Relaxed structures: MnIr3Al2

In MnIr3Al2, one Al atom in 12 was replaced by Ga, Ge or Hg. All runs used one cell of 36 atoms, in which the atoms and the lattice relaxed.

MnIr3Al2 (P-3m1), spin-polarized, relaxed in r2SCAN:
{"group": "P-3m1", "cell": {"a": 4.248, "c": 5.219}, "sites": [["Al", "2d", "1/3", "2/3", 0.6718], ["Ir", "1b", 0, 0, 0.5], ["Ir", "2d", "1/3", "2/3", 0.1727], ["Mn", "1a", 0, 0, 0]]}

MnIr3Al2 (P-3m1), spin-polarized, relaxed in r2SCAN+rVV10:
{"group": "P-3m1", "cell": {"a": 4.237, "c": 5.205}, "sites": [["Al", "2d", "1/3", "2/3", 0.6717], ["Ir", "1b", 0, 0, 0.5], ["Ir", "2d", "1/3", "2/3", 0.1725], ["Mn", "1a", 0, 0, 0]]}

Ga substituting for Al in MnIr3Al2 (P-3m1), 1 in 12, spin-polarized, relaxed in r2SCAN:
{"group": "P31m", "cell": {"a": 7.362, "c": 10.444}, "sites": [["Al", "1a", 0, 0, 0.1635], ["Al", "2b", "1/3", "2/3", 0.1643], ["Al", "2b", "1/3", "2/3", 0.6643], ["Al", "3c", 0, 0.6656, 0.8364], ["Al", "3c", 0, 0.6664, 0.3358], ["Ga", "1a", 0, 0, 0.6622], ["Ir", "1a", 0, 0, 0.4119], ["Ir", "1a", 0, 0, 0.9138], ["Ir", "2b", "1/3", "2/3", 0.4136], ["Ir", "2b", "1/3", "2/3", 0.9141], ["Ir", "3c", 0, 0.3334, 0.2499], ["Ir", "3c", 0, 0.3339, 0.7503], ["Ir", "3c", 0, 0.6656, 0.5862], ["Ir", "3c", 0, 0.6664, 0.0866], ["Mn", "3c", 0, 0.333, 0.0001], ["Mn", "3c", 0, 0.3336, 0.4999]]}

Ga substituting for Al in MnIr3Al2 (P-3m1), 1 in 12, spin-polarized, relaxed in PBEsol:
{"group": "P31m", "cell": {"a": 7.331, "c": 10.383}, "sites": [["Al", "1a", 0, 0, 0.8366], ["Al", "2b", "1/3", "2/3", 0.336], ["Al", "2b", "1/3", "2/3", 0.836], ["Al", "3c", 0, 0.3335, 0.6639], ["Al", "3c", 0, 0.3342, 0.1634], ["Ga", "1a", 0, 0, 0.3378], ["Ir", "1a", 0, 0, 0.0851], ["Ir", "1a", 0, 0, 0.587], ["Ir", "2b", "1/3", "2/3", 0.085], ["Ir", "2b", "1/3", "2/3", 0.5855], ["Ir", "3c", 0, 0.3336, 0.9144], ["Ir", "3c", 0, 0.3343, 0.4148], ["Ir", "3c", 0, 0.6661, 0.2497], ["Ir", "3c", 0, 0.6666, 0.7501], ["Mn", "3c", 0, 0.6663, 0.5001], ["Mn", "3c", 0, 0.667, 0.9999]]}

Ga substituting for Al in MnIr3Al2 (P-3m1), 1 in 12, spin-polarized, relaxed in r2SCAN+rVV10:
{"group": "P31m", "cell": {"a": 7.342, "c": 10.415}, "sites": [["Al", "1a", 0, 0, 0.1636], ["Al", "2b", "1/3", "2/3", 0.1643], ["Al", "2b", "1/3", "2/3", 0.6643], ["Al", "3c", 0, 0.6656, 0.8364], ["Al", "3c", 0, 0.6665, 0.3358], ["Ga", "1a", 0, 0, 0.6623], ["Ir", "1a", 0, 0, 0.4122], ["Ir", "1a", 0, 0, 0.9139], ["Ir", "2b", "1/3", "2/3", 0.4137], ["Ir", "2b", "1/3", "2/3", 0.9142], ["Ir", "3c", 0, 0.3334, 0.25], ["Ir", "3c", 0, 0.3338, 0.7503], ["Ir", "3c", 0, 0.6657, 0.5861], ["Ir", "3c", 0, 0.6664, 0.0864], ["Mn", "3c", 0, 0.333, 0.0001], ["Mn", "3c", 0, 0.3336, 0.4999]]}

Ge substituting for Al in MnIr3Al2 (P-3m1), 1 in 12, spin-polarized, relaxed in r2SCAN:
{"group": "P31m", "cell": {"a": 7.365, "c": 10.457}, "sites": [["Al", "1a", 0, 0, 0.1632], ["Al", "2b", "1/3", "2/3", 0.164], ["Al", "2b", "1/3", "2/3", 0.664], ["Al", "3c", 0, 0.6629, 0.8382], ["Al", "3c", 0, 0.6668, 0.3358], ["Ge", "1a", 0, 0, 0.6621], ["Ir", "1a", 0, 0, 0.4136], ["Ir", "1a", 0, 0, 0.9104], ["Ir", "2b", "1/3", "2/3", 0.4133], ["Ir", "2b", "1/3", "2/3", 0.9135], ["Ir", "3c", 0, 0.3321, 0.7496], ["Ir", "3c", 0, 0.333, 0.25], ["Ir", "3c", 0, 0.6664, 0.0869], ["Ir", "3c", 0, 0.6689, 0.5875], ["Mn", "3c", 0, 0.3325, 0.0002], ["Mn", "3c", 0, 0.3367, 0.499]]}

Ge substituting for Al in MnIr3Al2 (P-3m1), 1 in 12, spin-polarized, relaxed in PBEsol:
{"group": "P31m", "cell": {"a": 7.333, "c": 10.399}, "sites": [["Al", "1a", 0, 0, 0.837], ["Al", "2b", "1/3", "2/3", 0.3362], ["Al", "2b", "1/3", "2/3", 0.8362], ["Al", "3c", 0, 0.3331, 0.664], ["Al", "3c", 0, 0.3368, 0.1618], ["Ge", "1a", 0, 0, 0.3378], ["Ir", "1a", 0, 0, 0.088], ["Ir", "1a", 0, 0, 0.5852], ["Ir", "2b", "1/3", "2/3", 0.0853], ["Ir", "2b", "1/3", "2/3", 0.5856], ["Ir", "3c", 0, 0.3311, 0.4138], ["Ir", "3c", 0, 0.3335, 0.9142], ["Ir", "3c", 0, 0.6669, 0.75], ["Ir", "3c", 0, 0.6679, 0.2504], ["Mn", "3c", 0, 0.6632, 0.5011], ["Mn", "3c", 0, 0.6674, 0.9998]]}

Ge substituting for Al in MnIr3Al2 (P-3m1), 1 in 12, spin-polarized, relaxed in r2SCAN+rVV10:
{"group": "P31m", "cell": {"a": 7.345, "c": 10.428}, "sites": [["Al", "1a", 0, 0, 0.1632], ["Al", "2b", "1/3", "2/3", 0.164], ["Al", "2b", "1/3", "2/3", 0.664], ["Al", "3c", 0, 0.663, 0.8381], ["Al", "3c", 0, 0.6668, 0.3358], ["Ge", "1a", 0, 0, 0.6622], ["Ir", "1a", 0, 0, 0.4138], ["Ir", "1a", 0, 0, 0.9106], ["Ir", "2b", "1/3", "2/3", 0.4134], ["Ir", "2b", "1/3", "2/3", 0.9136], ["Ir", "3c", 0, 0.3321, 0.7496], ["Ir", "3c", 0, 0.333, 0.25], ["Ir", "3c", 0, 0.6665, 0.0868], ["Ir", "3c", 0, 0.6689, 0.5873], ["Mn", "3c", 0, 0.3325, 0.0001], ["Mn", "3c", 0, 0.3366, 0.499]]}

Hg substituting for Al in MnIr3Al2 (P-3m1), 1 in 12, spin-polarized, relaxed in r2SCAN:
{"group": "P31m", "cell": {"a": 7.401, "c": 10.492}, "sites": [["Al", "1a", 0, 0, 0.8382], ["Al", "2b", "1/3", "2/3", 0.335], ["Al", "2b", "1/3", "2/3", 0.8353], ["Al", "3c", 0, 0.3316, 0.1628], ["Al", "3c", 0, 0.3358, 0.665], ["Hg", "1a", 0, 0, 0.3408], ["Ir", "1a", 0, 0, 0.0782], ["Ir", "1a", 0, 0, 0.6003], ["Ir", "2b", "1/3", "2/3", 0.0837], ["Ir", "2b", "1/3", "2/3", 0.5873], ["Ir", "3c", 0, 0.334, 0.9126], ["Ir", "3c", 0, 0.3476, 0.4174], ["Ir", "3c", 0, 0.6565, 0.2458], ["Ir", "3c", 0, 0.6657, 0.7508], ["Mn", "3c", 0, 0.6659, 0.9988], ["Mn", "3c", 0, 0.6726, 0.5003]]}

Hg substituting for Al in MnIr3Al2 (P-3m1), 1 in 12, spin-polarized, relaxed in PBEsol:
{"group": "P31m", "cell": {"a": 7.362, "c": 10.431}, "sites": [["Al", "1a", 0, 0, 0.8375], ["Al", "2b", "1/3", "2/3", 0.335], ["Al", "2b", "1/3", "2/3", 0.8353], ["Al", "3c", 0, 0.3303, 0.1631], ["Al", "3c", 0, 0.3356, 0.6651], ["Hg", "1a", 0, 0, 0.3402], ["Ir", "1a", 0, 0, 0.0764], ["Ir", "1a", 0, 0, 0.599], ["Ir", "2b", "1/3", "2/3", 0.0824], ["Ir", "2b", "1/3", "2/3", 0.5859], ["Ir", "3c", 0, 0.334, 0.914], ["Ir", "3c", 0, 0.3479, 0.4191], ["Ir", "3c", 0, 0.6557, 0.2456], ["Ir", "3c", 0, 0.6656, 0.7507], ["Mn", "3c", 0, 0.6658, 0.9988], ["Mn", "3c", 0, 0.6729, 0.5]]}

Hg substituting for Al in MnIr3Al2 (P-3m1), 1 in 12, spin-polarized, relaxed in r2SCAN+rVV10:
{"group": "P31m", "cell": {"a": 7.38, "c": 10.46}, "sites": [["Al", "1a", 0, 0, 0.1619], ["Al", "2b", "1/3", "2/3", 0.1647], ["Al", "2b", "1/3", "2/3", 0.6651], ["Al", "3c", 0, 0.6642, 0.335], ["Al", "3c", 0, 0.6685, 0.837], ["Hg", "1a", 0, 0, 0.6593], ["Ir", "1a", 0, 0, 0.4001], ["Ir", "1a", 0, 0, 0.9218], ["Ir", "2b", "1/3", "2/3", 0.4129], ["Ir", "2b", "1/3", "2/3", 0.9165], ["Ir", "3c", 0, 0.3342, 0.2492], ["Ir", "3c", 0, 0.3434, 0.7542], ["Ir", "3c", 0, 0.6525, 0.5825], ["Ir", "3c", 0, 0.666, 0.0872], ["Mn", "3c", 0, 0.3274, 0.4998], ["Mn", "3c", 0, 0.334, 0.0012]]}
